Relaxed surfaces of ZrPd6Na (P4/mmm)

Miller indices refer to the conventional cell with roughly a = 5.7 Å, c = 4.0 Å. A slab's termination, or an adsorbate's site, needn't be the most stable one. Unless it was free, the lattice is the bulk crystal's, which may come from another functional.

A (100) slab (6 Na, 36 Pd and 6 Zr atoms), relaxed in r2SCAN:
48
Lattice="5.7114 0 0 0 7.8113 0 0 0 32.1343" pbc="T T F"
Na 2.856 0 7.189
Pd 0 0 7.793
Pd 1.404 2.031 8.987
Pd 4.307 2.031 8.987
Pd 1.404 5.781 8.987
Pd 4.307 5.781 8.987
Pd 2.856 0 10.251
Pd 2.856 3.906 10.324
Zr 0 0 10.416
Zr 0 3.906 10.436
Pd 1.411 1.94 11.773
Pd 4.301 1.94 11.773
Pd 1.411 5.872 11.773
Pd 4.301 5.872 11.773
Na 2.856 0 13.199
Pd 0 3.906 13.212
Na 2.856 3.906 13.199
Pd 0 0 13.25
Pd 1.409 1.96 14.665
Pd 4.302 1.96 14.665
Pd 1.409 5.852 14.665
Pd 4.302 5.852 14.665
Zr 0 0 16.072
Pd 2.856 0 16.068
Zr 0 3.906 16.062
Pd 2.856 3.906 16.066
Pd 1.409 1.946 17.469
Pd 4.302 1.946 17.469
Pd 1.409 5.865 17.469
Pd 4.302 5.865 17.469
Pd 0 0 18.923
Na 2.856 0 18.936
Pd 0 3.906 18.884
Na 2.856 3.906 18.935
Pd 1.411 1.966 20.361
Pd 4.301 1.966 20.361
Pd 1.411 5.845 20.361
Pd 4.301 5.845 20.361
Zr 0 0 21.699
Zr 0 3.906 21.719
Pd 2.856 0 21.81
Pd 2.856 3.906 21.883
Pd 1.404 1.875 23.148
Pd 4.307 1.875 23.148
Pd 1.404 5.936 23.148
Pd 4.307 5.936 23.148
Pd 0 3.906 24.341
Na 2.856 3.906 24.945

A (100) slab (3 Na, 18 Pd and 3 Zr atoms), relaxed in r2SCAN with the first 12 atoms held:
24
Lattice="3.9056 0 0 0 5.7114 0 0 0 30.6817" pbc="T T F"
Pd 0 0 11.759
Na 0 2.856 11.759
Pd 1.953 1.403 13.211
Pd 1.953 4.308 13.211
Zr 0 0 14.615
Pd 0 2.856 14.615
Pd 1.953 1.403 16.018
Pd 1.953 4.308 16.018
Pd 0 0 17.47
Na 0 2.856 17.47
Pd 1.953 1.403 18.923
Pd 1.953 4.308 18.923
Pd 1.953 1.391 7.574
Pd 1.953 4.32 7.574
Pd 0 2.856 8.877
Zr 0 0 8.962
Pd 1.953 1.408 10.319
Pd 1.953 4.304 10.319
Zr 0 0 20.292
Pd 0 2.856 20.402
Pd 1.953 1.439 21.73
Pd 1.953 4.273 21.73
Pd 0 0 22.966
Na 0 2.856 23.52

A (201) slab (5 Na, 30 Pd and 5 Zr atoms), relaxed in r2SCAN:
40
Lattice="5.7114 0 0 0 9.6766 0 0 0 24.2609" pbc="T T F"
Na 2.856 7.984 6.876
Pd 1.381 5.469 7.519
Pd 4.331 5.469 7.519
Pd 1.378 0.795 7.578
Pd 4.333 0.795 7.578
Pd 2.856 3.134 7.551
Pd 0 7.939 7.592
Zr 0 3.107 7.762
Pd 2.856 6.334 9.712
Pd 1.413 3.912 9.845
Pd 4.298 3.912 9.845
Zr 0 6.333 9.813
Pd 1.428 8.715 9.817
Pd 4.283 8.715 9.817
Pd 0 1.465 9.913
Na 2.856 1.478 9.87
Pd 0 4.62 12.13
Na 2.856 4.62 12.13
Pd 1.411 7.049 12.053
Pd 4.301 7.049 12.053
Zr 0 9.458 12.13
Pd 2.856 9.458 12.13
Pd 1.411 2.191 12.208
Pd 4.301 2.191 12.208
Pd 0 7.775 14.348
Pd 1.428 0.525 14.444
Pd 4.283 0.525 14.444
Zr 0 2.907 14.448
Pd 1.413 5.328 14.415
Pd 4.298 5.328 14.415
Na 2.856 7.762 14.391
Pd 2.856 2.906 14.549
Zr 0 6.133 16.499
Pd 0 1.301 16.669
Pd 1.381 3.771 16.741
Pd 4.331 3.771 16.741
Pd 2.856 6.106 16.71
Pd 1.378 8.445 16.683
Pd 4.333 8.445 16.683
Na 2.856 1.256 17.385

A (310) slab (6 Na, 36 Pd and 6 Zr atoms), relaxed in r2SCAN with the first 20 atoms held:
48
Lattice="3.9056 0 0 0 18.0612 0 0 0 27.6272" pbc="T T F"
Na 0 0 12
Pd 1.953 4.5 12.031
Zr 0 9.031 12
Pd 1.953 13.562 11.968
Pd 1.953 1.837 12.918
Pd 0 6.321 12.903
Pd 1.953 10.805 12.887
Pd 0 15.352 12.903
Zr 0 3.612 13.806
Pd 1.953 8.143 13.774
Na 0 12.643 13.806
Pd 1.953 17.142 13.837
Pd 0 0.903 14.709
Pd 1.953 5.387 14.693
Pd 0 9.934 14.709
Pd 1.953 14.48 14.724
Pd 1.953 2.725 15.581
Na 0 7.224 15.612
Pd 1.953 11.724 15.643
Zr 0 16.255 15.612
Pd 1.953 0.099 7.631
Pd 1.953 15.316 8.501
Zr 0 1.698 8.621
Pd 1.953 3.461 9.326
Pd 0 17.124 9.273
Pd 1.953 12.678 9.375
Na 0 5.684 9.696
Pd 1.953 0.874 10.241
Pd 1.953 9.889 10.276
Zr 0 14.44 10.267
Pd 0 2.771 11.098
Pd 0 11.704 11.066
Pd 1.953 16.213 11.098
Pd 1.953 7.246 11.192
Pd 1.953 0.019 16.479
Pd 0 4.564 16.457
Pd 1.953 9.017 16.466
Pd 0 13.559 16.602
Pd 1.953 6.305 17.387
Zr 0 10.773 17.367
Pd 1.953 15.316 17.417
Na 0 1.967 17.733
Pd 0 17.088 18.122
Pd 0 8.109 18.233
Pd 1.953 12.595 18.302
Pd 1.953 9.811 19.108
Na 0 14.465 19.552
Pd 0 11.507 19.897

A (101) slab (8 Na, 48 Pd and 8 Zr atoms), relaxed in r2SCAN:
64
Lattice="5.7114 0 0 0 13.8383 0 0 0 27.8957" pbc="T T F"
Na 2.856 11.16 7.125
Pd 0 11.504 7.714
Pd 1.387 6.966 8.405
Pd 4.324 6.966 8.405
Pd 1.411 13.819 8.355
Pd 4.3 13.819 8.355
Pd 2.856 2.199 9.12
Zr 0 9.13 9.195
Pd 2.856 9.109 9.163
Zr 0 2.121 9.279
Pd 1.39 4.448 9.799
Pd 4.322 4.448 9.799
Pd 1.45 11.366 9.945
Pd 4.261 11.366 9.945
Pd 0 13.653 10.74
Na 2.856 13.687 10.742
Pd 0 6.712 10.771
Na 2.856 6.738 10.76
Pd 1.407 2.165 11.514
Pd 4.304 2.165 11.514
Pd 1.395 9.065 11.541
Pd 4.316 9.065 11.541
Zr 0 4.435 12.292
Pd 2.856 4.407 12.287
Zr 0 11.306 12.358
Pd 2.856 11.329 12.362
Pd 1.398 13.587 13.149
Pd 4.313 13.587 13.149
Pd 1.405 6.671 13.193
Pd 4.306 6.671 13.193
Pd 0 2.058 13.929
Na 2.856 2.051 13.939
Pd 0 8.965 13.967
Na 2.856 8.973 13.956
Pd 1.405 4.352 14.702
Pd 4.306 4.352 14.702
Pd 1.398 11.275 14.747
Pd 4.313 11.275 14.747
Pd 2.856 13.532 15.534
Zr 0 13.555 15.538
Zr 0 6.588 15.604
Pd 2.856 6.616 15.608
Pd 1.395 1.958 16.354
Pd 4.316 1.958 16.354
Pd 1.407 8.858 16.381
Pd 4.304 8.858 16.381
Pd 0 4.312 17.125
Na 2.856 4.285 17.135
Pd 0 11.208 17.156
Na 2.856 11.174 17.154
Pd 1.45 13.495 17.951
Pd 4.261 13.495 17.951
Pd 1.39 6.575 18.096
Pd 4.322 6.575 18.096
Zr 0 8.902 18.617
Zr 0 1.894 18.701
Pd 2.856 1.914 18.733
Pd 2.856 8.824 18.776
Pd 1.387 4.057 19.491
Pd 4.324 4.057 19.491
Pd 1.411 11.042 19.541
Pd 4.3 11.042 19.541
Pd 0 13.358 20.182
Na 2.856 13.702 20.77
